Relaxed structures from a DFT study of a Si dangling bond (backed by one Ge, one O and one Si) near the interface of HfO2/SiO2 on Si0.75Ge0.25(001) strained to Si

They can include metastable forms and reference structures, such as a clean host or a free molecule. Learned potentials proposed many of the starting structures, and made any amorphous part.

A periodic cell (Ge22H3Hf33O130Si100, charge -1), relaxed in HSE06:
288
Lattice="10.8885 0 0 0 10.8885 0 1.0626 -0.3853 38.1647" pbc="T T T"
O 2.839 2.756 0.088
O 8.309 8.131 0.137
Si 4.041 3.853 0.24
Si 9.472 9.264 0.216
Si 1.594 1.739 0.344
Si 1.994 7.063 0.304
Si 4.061 9.389 0.294
Si 7.199 6.983 0.415
Si 7.49 1.796 0.511
Si 9.125 3.56 0.508
Si 0.239 8.136 1.512
Si 8.507 0.044 1.646
Ge 2.822 0.052 1.561
Si 5.667 2.77 1.627
Si 3.062 5.504 1.643
Ge 5.579 8.179 1.642
Ge 8.294 5.387 1.746
Ge 0.059 2.748 1.773
Si 4.288 1.372 2.954
Ge 1.549 4.21 3.002
Si 9.802 6.787 2.969
Si 1.511 9.518 2.984
Ge 7.012 9.611 2.982
Si 6.905 4.089 3.147
Si 4.327 6.799 3.119
Si 9.758 1.286 3.183
Si 5.605 0.039 4.383
Ge 2.923 2.735 4.365
Si 8.339 2.711 4.431
Si 0.191 5.505 4.437
Si 2.904 8.196 4.376
Ge 8.396 8.155 4.355
Si 5.641 5.47 4.524
Si 0.25 10.84 4.48
Si 1.579 1.366 5.811
Si 6.967 1.368 5.756
Si 4.248 4.104 5.791
Si 9.726 4.095 5.783
Si 7.033 6.828 5.831
Si 1.554 6.851 5.755
Si 4.277 9.546 5.774
Si 9.733 9.517 5.781
Ge 8.348 0.004 7.138
Ge 5.604 2.718 7.149
Si 2.958 0.041 7.169
Si 0.201 2.734 7.162
Ge 2.892 5.481 7.161
Si 8.403 5.472 7.176
Ge 11.061 8.145 7.175
Si 5.648 8.194 7.169
Si 9.729 1.373 8.525
Ge 6.99 4.122 8.545
Si 4.302 6.82 8.541
Ge 1.561 9.566 8.545
Si 4.283 1.37 8.59
Si 1.533 4.105 8.553
Si 9.716 6.798 8.607
Si 7.001 9.535 8.563
Si 5.684 0.027 9.931
Si 11.025 0.004 9.908
Si 2.939 2.793 9.903
Si 5.613 5.471 9.937
Si 8.351 8.187 9.945
Ge 8.357 2.704 9.951
Si 11.089 5.447 9.955
Ge 2.949 8.169 9.957
Si 1.535 1.401 11.128
Si 9.697 4.116 11.291
Si 1.551 6.805 11.338
Si 6.969 6.826 11.274
Si 4.365 9.559 11.282
Si 6.995 1.343 11.392
Si 4.295 4.119 11.36
Si 9.691 9.546 11.356
Ge 2.945 0.105 12.492
Ge 11.072 2.682 12.556
Si 5.655 2.734 12.75
Si 2.952 5.515 12.713
Ge 8.34 5.503 12.681
Ge 5.676 8.188 12.741
Si 11.064 8.162 12.688
Si 8.333 -0.016 12.795
Ge 1.473 4.159 13.942
Si 1.631 9.585 13.852
Si 4.267 1.341 14.054
Si 9.764 1.338 14.056
Si 6.996 4.107 14.127
Si 9.802 6.769 14.098
Si 4.227 6.902 14.172
Ge 7.038 9.514 14.334
Si 2.61 2.533 15.185
Si 0.544 0.182 15.269
Si 8.737 3.015 15.314
Si 3.253 8.768 15.323
Si 5.851 5.752 15.417
Si 5.044 10.417 15.36
Si 11.024 5.34 15.528
Si 8.279 7.802 15.582
O 1.57 1.375 15.703
O 9.803 4.133 15.814
O 7.056 6.757 15.859
O 8.154 2.221 16.635
O 3.072 3.271 16.564
O 11.195 10.255 16.685
H 5.274 -0.046 16.772
O 5.156 5.372 16.849
O 2.49 8.67 16.808
O 8.895 8.047 17.105
Si 1.276 9.362 17.645
Si 7.873 2.706 18.141
Si 2.597 3.371 18.095
O 6.479 3.526 18.114
O 10.017 5.905 18.237
O 1.077 3.953 18.257
Si 5.319 4.637 18.259
Si 9.794 7.5 18.337
O 11.219 8.261 18.364
O 2.684 1.901 18.746
O 9.235 3.447 18.659
O 3.831 4.21 18.77
Si 10.512 4.47 18.802
O 1.951 10.258 18.823
O 7.497 1.466 19.093
O 5.928 5.575 19.443
Si 2.055 0.749 19.654
O 9.022 7.774 19.784
O 11.441 1.257 20.041
O 6.663 10.067 20.13
Si 7.533 0.539 20.392
O 10.729 4.678 20.388
O 9.118 0.236 20.636
Si 6.363 5.178 20.948
O 2.909 0.57 21.016
Si 10.39 1.018 21.211
O 7.803 4.531 21.254
Si 9.186 7.979 21.376
Hf 5.99 8.78 21.432
O 5.26 4.155 21.591
O 6.35 6.645 21.666
O 7.051 1.211 21.776
O 3.232 5.759 21.833
O 10.329 8.94 21.816
Hf 9.7 4.451 21.969
O 10.025 2.395 22.066
O 4.147 8.226 22.064
O 9.305 6.561 22.222
O 7.83 8.536 22.194
O 2.831 3.149 22.328
Si 3.87 4.366 22.347
O 1.549 7.708 22.314
O 11.064 0.277 22.49
Si 3.005 7.186 22.536
O 5.421 10.239 22.726
Hf 3.112 1.033 22.912
O 11.26 4.799 23.312
Hf 0.693 9.236 23.296
O 2.595 9.959 23.447
Hf 7.563 6.616 23.471
Hf 6.566 0.842 23.661
O 4.871 1.919 23.719
O 1.577 1.82 23.887
O 3.829 4.591 24.006
O 6.454 4.993 23.989
Hf 10.428 1.542 24.098
O 8.838 4.859 24.112
O 8.394 1.975 24.16
O 3.334 7.2 24.209
O 5.869 7.589 24.216
Hf 1.83 3.828 24.331
Hf 4.442 9.182 24.274
O 11.45 7.825 24.826
Hf 10.411 6.029 24.88
O 8.71 7.429 24.936
O 10.63 10.611 24.892
O 6.212 10.148 25.044
Hf 5.029 5.906 25.149
O 3.703 0.324 25.239
Hf 7.488 3.598 25.172
O 10.991 3.056 25.418
O 1.36 5.479 25.615
O 6.557 1.67 25.675
Hf 4.521 2.177 25.853
O 2.701 3.004 26.052
O 5.573 3.998 26.099
Hf 2.146 7.31 26.167
O 3.698 8.766 26.181
O 6.684 6.262 26.494
O 3.741 6.016 26.669
O 8.601 9.758 26.675
O 9.773 5.991 26.761
Hf 6.82 -0.248 26.899
Hf 8.29 7.57 26.932
Hf 10.521 10.421 26.943
O 1.45 0.765 27.02
O 1.273 9.115 27.033
O 7.974 3.744 27.07
Hf 3.015 10.462 27.067
O 9.921 1.447 27.205
Hf 0.928 2.704 27.312
O 4.682 0.9 27.509
O 6.492 8.825 27.717
Hf 6.5 4.909 28.055
O 1.931 6.894 28.226
O 9.965 7.925 28.176
O 7.25 1.133 28.334
O 10.376 3.906 28.357
Hf 8.863 2.49 28.536
O 2.229 3.778 28.478
O 4.896 3.681 28.64
Hf 3.369 5.461 28.651
O 8.016 6.163 28.705
Hf 9.948 5.851 28.899
O 5.206 6.395 29.005
O 2.765 9.706 29.035
O 10.613 10.319 29.026
Hf 0.822 8.501 29.133
Hf 5.584 1.873 29.356
O 0.911 1.86 29.52
Hf 5.758 8.332 29.545
O 7.288 3.454 29.567
O 5.396 10.482 29.811
O 3.719 1.501 30.055
O 11.054 6.927 30.267
O 9.257 1.858 30.424
Hf 2.347 2.963 30.359
O 2.882 5.098 30.535
O 7.369 8.212 30.529
Hf 10.883 0.475 30.738
Hf 3.6 10.36 30.683
O 9.535 4.633 30.913
O 0.891 9.346 31.042
O 4.408 8.477 31.055
O 5.845 2.484 31.402
Hf 7.919 3.227 31.556
O 1.938 0.832 31.759
O 1.056 3.673 31.823
Si 10.575 4.48 32.127
Si 7.707 8.398 32.095
O 3.503 3.377 32.218
O 7.066 4.911 32.24
O 9.165 7.834 32.349
Hf 11.154 7.852 32.301
O 9.873 0.087 32.434
O 2.391 7.202 32.416
O 7.462 9.94 32.481
Hf 2.509 5.175 32.617
Si 4.822 2.587 32.671
O 7.807 1.693 32.788
O 11.235 5.798 32.77
O 6.503 7.578 32.909
O 3.206 9.828 32.859
O 4.242 1.107 33.031
Si 8.406 0.236 33.086
Si 2.735 0.462 33.149
O 4.728 5.942 33.099
Hf 4.05 7.941 33.12
O 9.767 3.571 33.235
Si 6.376 5.929 33.249
O 5.421 3.297 34.009
O 11.176 8.702 34.091
O 1.912 0.772 34.462
O 2.44 5.192 34.575
O 8.258 0.053 34.707
O 7.184 5.833 34.659
Si 9.978 3.416 34.897
O 3.415 7.598 34.972
O 11.505 2.868 35.232
O 8.789 2.482 35.419
O 9.621 4.892 35.432
O 9.258 7.445 35.4
O 3.48 2.515 35.484
Si 5.104 2.773 35.539
Si 10.751 8.122 35.528
Si 1.949 1.938 35.599
Si 8.48 6.045 35.627
Si 2.44 6.438 35.601
Si 7.8 1.223 35.722
O 6.19 1.548 35.657
O 11.821 6.965 35.87
O 5.436 3.759 36.792
O 10.808 9.187 36.779
O 1.863 1.24 37.051
O 2.84 5.867 37.068
O 7.86 5.979 37.12
O 8.109 0.767 37.225
H 5.773 9.577 37.25
H 10.669 3.598 37.345
O 4.007 7.913 37.978

A periodic cell (Ge44H7Hf66O260Si200, charge +1), relaxed in HSE06:
577
Lattice="10.8885 10.8885 0 -10.8885 10.8885 0 1.0626 -0.3853 38.1647" pbc="T T T"
O -8.047 13.645 0.108
O 2.842 13.647 0.111
O -2.573 8.131 0.159
Si -1.412 9.266 0.212
Si -6.846 14.743 0.235
Si 4.043 14.744 0.236
O -2.572 19.019 0.16
Si -1.411 20.154 0.213
Si 1.594 1.741 0.337
Si 1.998 7.06 0.297
Si -6.821 9.389 0.292
Si 4.068 9.389 0.293
Si 1.594 12.631 0.34
Si 1.998 17.948 0.297
Si -3.683 6.98 0.411
Si -3.683 17.868 0.413
Si -1.756 3.563 0.504
Si -3.396 12.685 0.504
Si 7.493 12.684 0.505
Si -1.756 14.451 0.506
Si 0.246 8.137 1.511
Si 0.247 19.025 1.513
Si 3.06 5.5 1.644
Ge -5.303 8.18 1.641
Ge 5.586 8.18 1.642
Ge -8.065 10.942 1.557
Si -2.382 10.932 1.646
Ge 2.824 10.942 1.558
Si 8.507 10.932 1.646
Si -5.217 13.66 1.626
Si 5.673 13.66 1.627
Si 3.06 16.39 1.646
Ge -2.588 5.384 1.746
Ge -2.588 16.272 1.749
Ge 0.06 2.752 1.772
Ge 0.06 13.642 1.776
Si -6.596 12.257 2.944
Si 4.292 12.258 2.945
Ge 1.546 4.211 3.002
Si -1.078 6.783 2.961
Si -9.375 9.523 2.98
Si 1.512 9.522 2.979
Ge -3.878 9.613 2.981
Ge 7.011 9.612 2.982
Ge 1.547 15.102 3.007
Si -1.077 17.672 2.964
Si -3.981 4.093 3.145
Si -6.56 6.802 3.113
Si 4.327 6.8 3.112
Si -3.983 14.98 3.145
Si -1.128 1.289 3.179
Si -1.129 12.176 3.18
Ge -2.487 8.152 4.348
Si -2.549 2.713 4.429
Si 0.191 5.504 4.443
Si -7.982 8.2 4.375
Si 2.905 8.198 4.372
Si -5.284 10.929 4.385
Si 5.605 10.929 4.385
Ge -7.962 13.62 4.358
Si -2.551 13.6 4.429
Ge 2.927 13.62 4.359
Si 0.191 16.396 4.449
Ge -2.487 19.04 4.35
Si -5.247 5.473 4.521
Si 5.639 5.471 4.521
Si -10.636 10.841 4.477
Si 0.251 10.84 4.477
Si 1.582 1.367 5.805
Si -1.164 4.094 5.782
Si 4.249 4.101 5.786
Si -3.853 6.83 5.825
Si 7.034 6.827 5.824
Si 1.558 6.852 5.753
Si -6.612 9.548 5.773
Si -1.154 9.514 5.774
Si 4.275 9.545 5.77
Si -3.922 12.255 5.757
Si 1.579 12.254 5.804
Si 6.97 12.257 5.755
Si -1.168 14.981 5.781
Si 4.251 14.992 5.785
Si 1.561 17.747 5.76
Si -1.152 20.404 5.774
Ge -2.54 10.887 7.136
Ge 8.349 10.887 7.135
Ge 5.605 13.606 7.147
Si 0.201 2.731 7.16
Si -2.489 5.47 7.174
Ge 2.895 5.479 7.161
Ge 0.176 8.146 7.173
Si -5.238 8.195 7.167
Si 5.649 8.192 7.164
Si -7.932 10.932 7.172
Si 2.955 10.928 7.166
Ge -5.286 13.607 7.15
Si 0.198 13.619 7.158
Si -2.492 16.355 7.174
Ge 2.899 16.366 7.163
Ge 0.176 19.042 7.18
Si -1.158 1.367 8.52
Ge -3.899 4.121 8.545
Si 1.532 4.103 8.548
Si -6.574 6.817 8.54
Si 4.31 6.814 8.539
Ge 1.557 9.57 8.545
Si -1.163 12.256 8.521
Ge -3.903 15.007 8.549
Si 1.526 14.994 8.542
Si -1.174 6.797 8.598
Si -3.891 9.536 8.562
Si 6.999 9.533 8.556
Ge -9.327 9.578 8.556
Si -6.606 12.259 8.591
Si 4.281 12.258 8.582
Si -1.173 17.681 8.594
Si 2.936 2.798 9.906
Si -2.534 8.184 9.943
Si 8.349 8.175 9.931
Si -5.207 10.916 9.938
Si 0.136 10.896 9.911
Si 5.678 10.911 9.926
Si 11.02 10.903 9.926
Ge 8.348 13.577 9.949
Si 2.928 13.68 9.888
Si 0.194 16.331 9.949
Si 0.197 5.445 9.951
Si -5.267 5.466 9.951
Si 5.618 5.473 9.95
Ge -7.934 8.167 9.954
Ge 2.961 8.176 9.951
Ge -2.538 13.584 9.953
Si 1.55 1.405 11.148
Si 1.539 12.288 11.127
Si -1.193 4.107 11.283
Si -3.916 6.84 11.286
Si 1.553 6.806 11.319
Si 6.977 6.83 11.282
Si 9.684 9.529 11.338
Si -6.522 9.551 11.28
Si -1.209 9.552 11.348
Si 4.368 9.558 11.286
Si -1.196 14.999 11.285
Si 4.28 15.002 11.342
Si 1.549 17.691 11.324
Si 4.297 4.113 11.362
Si -3.899 12.23 11.402
Si 6.985 12.223 11.391
Ge -7.943 10.976 12.506
Ge 2.946 10.995 12.496
Ge 0.161 13.546 12.546
Ge 0.135 2.652 12.577
Ge -2.589 5.439 12.695
Si 2.986 5.57 12.705
Si 0.217 8.199 12.665
Ge 5.684 8.194 12.746
Si 5.618 13.609 12.733
Ge -2.571 16.361 12.69
Si 2.959 16.419 12.702
Si 0.19 19.058 12.677
Ge -5.217 8.189 12.757
Si 8.313 10.832 12.775
Si -2.559 10.868 12.808
Si -5.236 13.624 12.77
Ge 1.639 4.064 13.918
Si -9.261 9.579 13.871
Si 1.64 9.604 13.875
Ge 1.551 14.963 13.888
Si -1.204 6.939 14.064
Si 9.738 12.15 14.058
Si -6.605 12.199 14.059
Si -1.127 12.208 14.067
Si 4.266 12.219 14.069
Si 6.91 14.972 14.149
Si -1.163 17.732 14.073
Si 4.241 6.929 14.195
Si -3.916 14.993 14.163
Si 4.215 17.801 14.182
Ge -3.875 9.53 14.352
Ge 7.029 9.513 14.355
Si -0.201 5.061 14.896
Si 2.627 13.394 15.237
Si 0.008 16.097 15.231
Si 0.528 0.146 15.304
Si 2.652 2.438 15.265
Si -2.309 2.858 15.275
Si 3.254 8.783 15.347
Si 0.538 11.07 15.299
Si -2.194 13.852 15.324
Si -7.651 8.763 15.353
Si -5.855 10.413 15.405
Si 5.051 10.429 15.387
Si -5.083 5.757 15.458
Si 5.837 5.758 15.458
Si 8.25 7.822 15.638
O 1.527 1.367 15.737
O -1.184 4.043 15.663
Si -2.691 7.847 15.664
O 1.553 12.27 15.732
O -1.093 14.987 15.783
O -3.835 6.723 15.889
O 7.06 6.744 15.895
H 0.77 16.706 16.339
O 3.092 3.246 16.589
O 3.054 14.183 16.584
O 0.303 10.248 16.699
O 8.115 13.027 16.653
O -2.732 13.08 16.656
O 0.293 21.112 16.707
O 2.475 8.657 16.814
H -5.611 10.853 16.808
H 5.289 10.857 16.794
O 2.465 19.527 16.821
O 5.107 5.403 16.869
O 5.093 16.303 16.876
O -1.999 8.07 17.128
O -1.986 18.955 17.125
Si 1.285 9.378 17.675
Si 1.271 20.238 17.687
O -0.756 5.917 18.031
O -4.419 14.439 18.041
O 6.454 14.433 18.01
Si 2.597 3.366 18.127
Si 7.838 13.607 18.143
Si 2.578 14.267 18.128
O 1.076 3.978 18.174
Si -3.039 13.601 18.159
O 1.059 14.868 18.231
O -0.857 16.794 18.166
Si 5.313 4.65 18.278
Si -1.071 7.484 18.339
Si 5.299 15.533 18.276
O 0.339 8.262 18.359
Si -1.104 18.38 18.371
O 0.33 19.129 18.382
O -1.674 3.507 18.537
O -1.671 14.354 18.634
Si -0.379 4.494 18.748
O 3.822 4.216 18.782
O -8.925 10.263 18.824
O 1.971 10.273 18.827
O -8.226 12.789 18.764
O 2.665 12.794 18.753
O 3.815 15.104 18.789
Si -0.396 15.372 18.813
O -3.451 12.389 19.117
O 7.463 12.425 19.146
O -4.938 5.551 19.444
O 5.941 5.57 19.448
Si -8.836 11.631 19.693
Si 2.059 11.644 19.692
O -1.839 7.667 19.774
O -1.881 18.631 19.793
O 0.546 1.244 20.044
O -4.234 10.067 20.126
O 6.649 10.088 20.129
O 0.553 12.14 20.054
O -0.209 4.729 20.319
Si -3.372 11.43 20.404
Si 7.519 11.441 20.417
O -0.18 15.603 20.381
O -1.777 11.146 20.584
O 9.111 11.139 20.6
Si -4.51 5.177 20.966
O -7.975 11.449 21.035
O 2.921 11.459 21.034
Si -4.512 16.078 20.966
Si -0.514 1.018 21.217
O -3.068 4.524 21.235
Si -0.518 11.911 21.215
O -3.074 15.419 21.238
Si -1.678 7.962 21.37
Si -1.7 18.872 21.391
Hf -4.895 8.791 21.461
Hf 5.989 8.802 21.457
O 5.27 15.045 21.594
O -5.618 15.052 21.591
O -4.517 6.65 21.657
O 6.372 6.662 21.662
O -0.519 8.931 21.732
O 3.241 5.757 21.827
O -3.828 12.087 21.795
O 7.062 12.097 21.806
O 3.241 16.644 21.828
O -0.533 19.826 21.768
O -0.863 2.411 22.044
Hf -1.173 4.458 21.971
O -6.741 8.222 22.023
O 4.148 8.225 22.032
Hf -1.189 15.344 21.995
O -0.87 13.295 22.054
O -1.562 6.561 22.23
O -3.027 8.54 22.171
O 7.844 8.563 22.2
O -1.585 17.459 22.232
O 2.851 3.142 22.328
O 1.553 7.7 22.305
O 2.85 14.031 22.334
O 1.554 18.591 22.308
Si 3.881 4.368 22.355
Si 3.88 15.255 22.358
O 0.134 0.271 22.498
Si 3.013 7.187 22.529
O 0.118 11.153 22.497
Si 3.014 18.076 22.527
O -5.476 10.251 22.739
O 5.402 10.259 22.74
Hf -7.756 11.919 22.948
Hf 3.134 11.92 22.949
O 0.387 4.795 23.292
Hf 0.689 9.228 23.279
O 0.38 15.689 23.309
Hf 0.694 20.117 23.291
O -8.298 9.952 23.444
O 2.581 9.953 23.442
Hf -3.314 6.627 23.479
Hf -3.321 17.524 23.492
Hf -4.315 11.733 23.69
Hf 6.572 11.731 23.696
O -6.001 12.823 23.736
O 4.888 12.826 23.741
O 1.575 1.816 23.875
O 1.57 12.702 23.871
O 3.833 4.6 24.007
O -4.422 5.007 23.982
O 3.833 15.49 24.009
O -4.427 15.897 23.984
Hf -0.46 1.538 24.115
O -2.037 4.853 24.09
Hf -0.464 12.424 24.115
O -2.043 15.75 24.105
O 3.343 7.21 24.2
O -5.01 7.607 24.193
O 5.871 7.607 24.208
O -2.493 12.87 24.161
O 8.4 12.864 24.162
O 3.349 18.101 24.199
Hf 1.838 3.826 24.334
Hf -6.45 9.19 24.289
Hf 4.434 9.19 24.289
Hf 1.835 14.714 24.335
O 0.563 7.823 24.811
O 0.568 18.712 24.818
Hf -0.472 6.025 24.881
O -2.168 7.431 24.935
O -0.256 10.605 24.895
O 10.637 10.608 24.896
Hf -0.472 16.917 24.892
O -2.167 18.325 24.945
O 6.209 10.149 25.058
O -4.677 10.152 25.056
Hf 5.037 16.805 25.147
Hf 5.033 5.914 25.152
O -7.186 11.218 25.222
O 3.702 11.218 25.22
Hf -3.4 14.494 25.177
Hf 7.494 14.491 25.173
O 0.11 3.063 25.415
O 0.11 13.948 25.418
O 1.368 5.48 25.604
O 1.37 16.368 25.613
O -4.321 12.562 25.69
O 6.571 12.561 25.691
Hf -6.357 13.072 25.872
Hf 4.532 13.075 25.872
O 2.706 3.001 26.047
O 2.706 13.888 26.047
O -5.314 14.893 26.089
O 5.579 14.893 26.086
Hf 2.145 7.311 26.167
O -7.185 8.77 26.185
O 3.698 8.769 26.184
Hf 2.151 18.199 26.17
O -4.197 6.263 26.485
O 6.691 6.261 26.488
O 3.743 6.023 26.666
O -2.287 9.759 26.678
O 8.602 9.761 26.682
O 3.749 16.91 26.665
O -1.106 5.991 26.757
O -1.107 16.878 26.767
Hf -2.593 7.573 26.938
Hf 8.294 7.574 26.946
Hf -0.369 10.42 26.949
Hf -4.07 10.635 26.919
Hf 6.818 10.635 26.92
O 1.452 0.767 27.017
O 1.272 9.113 27.029
Hf 10.521 10.421 26.951
O 1.45 11.655 27.016
O 1.275 20.002 27.031
O -2.908 3.748 27.067
Hf -7.877 10.464 27.072
Hf 3.011 10.464 27.07
O -2.911 14.636 27.071
O -0.964 1.451 27.2
O -0.966 12.338 27.201
Hf 0.931 2.704 27.319
Hf 0.929 13.592 27.32
O -6.203 11.776 27.506
O 4.686 11.775 27.504
O -4.387 8.813 27.722
O 6.501 8.812 27.724
Hf -4.383 4.911 28.054
Hf -4.384 15.8 28.059
O 1.928 6.89 28.222
O -0.919 7.925 28.176
O 1.936 17.781 28.224
O -0.92 18.814 28.181
O -3.634 12.02 28.343
O 7.255 12.02 28.343
O -0.508 3.907 28.358
O -0.509 14.794 28.361
O 2.238 3.775 28.477
Hf -2.022 13.378 28.54
Hf 8.867 13.379 28.539
O 2.238 14.663 28.477
Hf 3.369 5.461 28.65
O -5.985 14.558 28.625
O 4.905 14.556 28.619
Hf 3.372 16.348 28.65
O -2.867 6.166 28.699
O -2.87 17.056 28.706
Hf -0.935 5.851 28.902
Hf -0.938 16.738 28.908
O -5.676 6.386 29.004
O 5.209 6.388 29.004
O -8.123 9.709 29.032
O 2.765 9.708 29.029
O -0.274 10.319 29.028
O 10.617 10.32 29.029
Hf 0.825 8.503 29.134
Hf 0.826 19.39 29.136
Hf -5.298 12.762 29.363
Hf 5.59 12.762 29.362
O 0.915 1.86 29.518
O 0.915 12.748 29.518
Hf -5.124 8.323 29.552
Hf 5.763 8.325 29.553
O -3.596 14.346 29.569
O 7.293 14.347 29.567
O -5.49 10.473 29.806
O 5.397 10.473 29.805
O -7.162 12.388 30.058
O 3.726 12.387 30.057
O 0.168 6.93 30.27
O 0.172 17.816 30.271
Hf 2.351 2.961 30.361
O -1.628 12.75 30.428
O 9.261 12.75 30.426
Hf 2.351 13.849 30.361
O 2.886 5.097 30.533
O -3.513 8.206 30.536
O 7.374 8.208 30.537
O 2.89 15.984 30.533
Hf -7.284 10.356 30.681
Hf 3.602 10.356 30.68
Hf -0.002 11.364 30.741
Hf 10.887 11.365 30.742
O -1.349 4.636 30.914
O -1.35 15.526 30.916
O 0.9 9.349 31.042
O 0.898 20.237 31.043
O -6.48 8.473 31.056
O 4.407 8.473 31.056
O -5.037 13.372 31.405
O 5.851 13.374 31.404
Hf -2.964 14.118 31.559
Hf 7.925 14.119 31.557
O 1.942 0.836 31.76
O 1.061 3.676 31.823
O 1.943 11.726 31.76
O 1.061 14.565 31.823
Si -0.308 4.484 32.127
Si -3.177 8.399 32.101
Si 7.711 8.4 32.102
Si -0.308 15.372 32.129
O 3.509 3.38 32.218
O -3.817 4.912 32.246
O 3.508 14.267 32.22
O -3.818 15.8 32.248
Hf 0.269 7.855 32.3
Hf 0.269 18.743 32.301
O 2.396 7.204 32.42
O -1.719 7.838 32.36
O -1.011 10.975 32.437
O 9.877 10.977 32.437
O 2.396 18.092 32.42
O -1.719 18.726 32.359
O -3.424 9.943 32.484
O 7.465 9.943 32.484
Hf 2.514 5.178 32.615
Hf 2.515 16.066 32.614
Si -6.063 13.478 32.672
Si 4.826 13.478 32.672
O 0.351 5.801 32.772
O -3.074 12.586 32.797
O 7.813 12.587 32.795
O 0.351 16.689 32.774
O -4.383 7.581 32.916
O 6.506 7.581 32.917
O -7.676 9.831 32.859
O 3.212 9.832 32.859
O -6.642 12 33.041
O 4.248 12 33.041
O 4.731 5.944 33.104
Hf -6.834 7.944 33.121
Hf 4.054 7.944 33.122
Si -2.478 11.126 33.087
Si 8.41 11.127 33.087
Si -8.148 11.353 33.148
Si 2.741 11.353 33.149
O 4.731 16.832 33.103
O -1.115 3.574 33.238
O -1.114 14.462 33.239
Si -4.511 5.932 33.251
Si 6.378 5.932 33.252
O -5.465 14.189 34.012
O 5.423 14.189 34.012
O 0.296 8.701 34.096
O 0.296 19.59 34.097
O 1.917 0.774 34.464
O 1.918 11.663 34.465
O 2.438 5.19 34.577
O 2.44 16.079 34.577
O -3.703 5.834 34.665
O -2.625 10.942 34.71
O 8.264 10.944 34.71
O -3.703 16.723 34.666
Si -0.906 3.419 34.895
Si -0.906 14.306 34.896
O 3.418 7.599 34.979
O 3.419 18.487 34.979
O 0.619 2.871 35.243
O 0.619 13.759 35.245
O -1.263 4.892 35.44
O -1.627 7.447 35.413
O -2.091 13.372 35.432
O 8.797 13.373 35.432
O -1.263 15.78 35.441
O -1.626 18.335 35.415
O 3.484 2.517 35.499
Si -0.132 8.121 35.528
O 3.484 13.405 35.501
Si -5.781 13.663 35.537
Si 5.108 13.664 35.537
Si -0.131 19.009 35.529
Si 1.952 1.941 35.596
Si -2.404 6.045 35.624
Si 2.442 6.438 35.597
Si 1.953 12.83 35.597
Si -2.404 16.933 35.626
Si 2.443 17.326 35.597
Si -3.084 12.114 35.719
Si 7.805 12.115 35.719
O -4.694 12.442 35.666
O 6.195 12.442 35.666
O 0.938 6.968 35.887
O 0.939 17.856 35.887
O -0.079 9.188 36.784
O -5.451 14.649 36.797
O 5.437 14.649 36.798
O -0.078 20.076 36.785
O 1.864 1.242 37.054
O 2.844 5.865 37.069
O -3.023 5.978 37.124
O 1.864 12.131 37.056
O 2.845 16.753 37.07
O -3.022 16.866 37.126
O -2.781 11.654 37.229
O 8.108 11.655 37.229
H -5.108 9.58 37.252
H 5.78 9.58 37.254
H -0.199 3.62 37.353
H -0.198 14.509 37.356
O -6.873 7.909 37.99
O 4.016 7.909 37.99
